Relaxed structures: SrHf0.5Sn0.5O3/LaScO3 on LaScO3(001)

Each layer is strained to the substrate's lattice, and an alloy is one ordered cell. In a superlattice, the layers' middles were held while the interfaces relaxed.

Bulk SrHf0.5Sn0.5O3, strained in its (001) plane, started from a⁻a⁻c⁻ tilts (SrHf0.5Sn0.5O3), relaxed in r2SCAN:
{"group": "P-1", "cell": {"a": 5.733, "b": 5.733, "c": 5.746, "alpha": 119.74, "beta": 119.82, "gamma": 90.0}, "sites": [["Hf", "1a", 0, 0, 0], ["O", "2i", 0.2096, 0.2942, 0.0019], ["O", "2i", 0.2156, 0.2848, 0.5015], ["O", "2i", 0.3217, 0.8201, 0.0627], ["Sn", "1e", 0.5, 0.5, 0], ["Sr", "2i", 0.2431, 0.7423, 0.4936]]}

A superlattice of the two layers (6 Hf, 11 La, 72 O, 11 Sc, 7 Sn and 13 Sr atoms), relaxed in r2SCAN:
120
Lattice="5.733 0 0 0 5.733 0 -0.0135 0 48.7402" pbc="T T T"
O 4.073 1.249 0.419
O 4.477 4.082 0.423
O 0.517 0.163 2.033
La 5.679 2.628 2.02
O 2.346 2.997 2.024
La 2.884 5.524 2.018
O 4.034 1.162 3.635
O 4.563 4.021 3.64
Sc 5.721 5.726 4.046
Sc 2.88 2.863 4.062
O 1.699 4.564 4.444
O 1.173 1.698 4.458
La 2.811 0.225 6.073
O 3.427 2.689 6.074
La 0.056 3.093 6.073
O 5.171 5.554 6.074
O 1.182 1.691 7.674
O 1.684 4.558 7.674
Sc 0 0 8.098
Sc 2.866 2.866 8.098
O 4.049 1.175 8.521
O 4.551 4.042 8.521
O 0.564 0.175 10.122
La 5.678 2.637 10.122
O 2.303 3.042 10.122
La 2.922 5.503 10.122
O 4.049 1.175 11.723
O 4.551 4.042 11.723
Sc 0 0 12.146
Sc 2.866 2.866 12.146
O 1.182 1.691 12.57
O 1.684 4.558 12.57
La 2.811 0.23 14.171
O 3.43 2.691 14.171
La 0.055 3.096 14.171
O 5.169 5.558 14.171
O 1.178 1.694 15.766
O 1.682 4.561 15.77
Sc 5.727 0.004 16.194
Sc 2.865 2.867 16.195
O 4.04 1.172 16.617
O 4.548 4.045 16.625
O 0.553 0.181 18.213
La 5.671 2.644 18.234
O 2.311 3.033 18.211
La 2.91 5.508 18.228
O 4.042 1.187 19.829
O 4.533 4.041 19.871
Sc 0.003 0.001 20.23
Sc 2.831 2.862 20.233
O 1.129 1.721 20.612
O 1.615 4.505 20.597
Sr 2.816 0.187 22.206
La 0.04 3.092 22.174
O 3.37 2.782 22.304
O 5.295 5.581 22.304
O 1.216 1.668 23.945
O 1.6 4.473 23.972
Hf 5.707 0.017 24.303
Sn 2.874 2.877 24.298
O 4.098 1.257 24.627
O 4.484 4.114 24.637
O 0.396 0.091 26.348
O 2.473 2.943 26.327
Sr 5.697 2.728 26.36
Sr 2.899 5.587 26.358
O 4.126 1.257 28.095
O 4.478 4.133 28.096
Sn 0.001 0.003 28.376
Hf 2.86 2.867 28.377
O 1.246 1.613 28.661
O 1.605 4.485 28.658
Sr 2.835 0.139 30.421
O 3.234 2.798 30.416
Sr 0.024 3.007 30.415
O 5.358 5.662 30.405
O 1.252 1.619 32.171
O 1.616 4.477 32.175
Hf -0.005 0 32.45
Sn 2.861 2.866 32.45
O 4.107 1.256 32.724
O 4.47 4.114 32.728
O 0.363 0.07 34.492
Sr 5.698 2.729 34.489
O 2.491 2.937 34.48
Sr 2.889 5.596 34.483
O 4.117 1.248 36.244
O 4.481 4.122 36.248
Sn -0.007 0 36.522
Hf 2.859 2.866 36.522
O 1.238 1.611 36.797
O 1.602 4.485 36.801
Sr 2.83 0.137 38.562
O 3.228 2.796 38.564
Sr 0.02 3.004 38.555
O 5.355 5.663 38.553
O 1.248 1.618 40.313
O 1.612 4.477 40.318
Sn 2.857 2.865 40.595
Hf -0.009 5.732 40.599
O 4.1 1.253 40.867
O 4.468 4.111 40.871
O 0.361 0.073 42.64
Sr 5.695 2.724 42.636
O 2.482 2.938 42.625
Sr 2.883 5.593 42.63
O 4.111 1.251 44.374
O 4.475 4.121 44.376
Sn 5.717 0.002 44.679
Hf 2.861 2.867 44.659
O 1.236 1.616 44.944
O 1.605 4.487 44.947
Sr 2.825 0.149 46.695
O 3.256 2.778 46.716
Sr 0.028 3.034 46.687
O 5.323 5.636 46.69
O 1.188 1.695 48.466
O 1.684 4.54 48.482
Sn 2.833 2.864 48.724
Sc 0.017 5.728 48.696
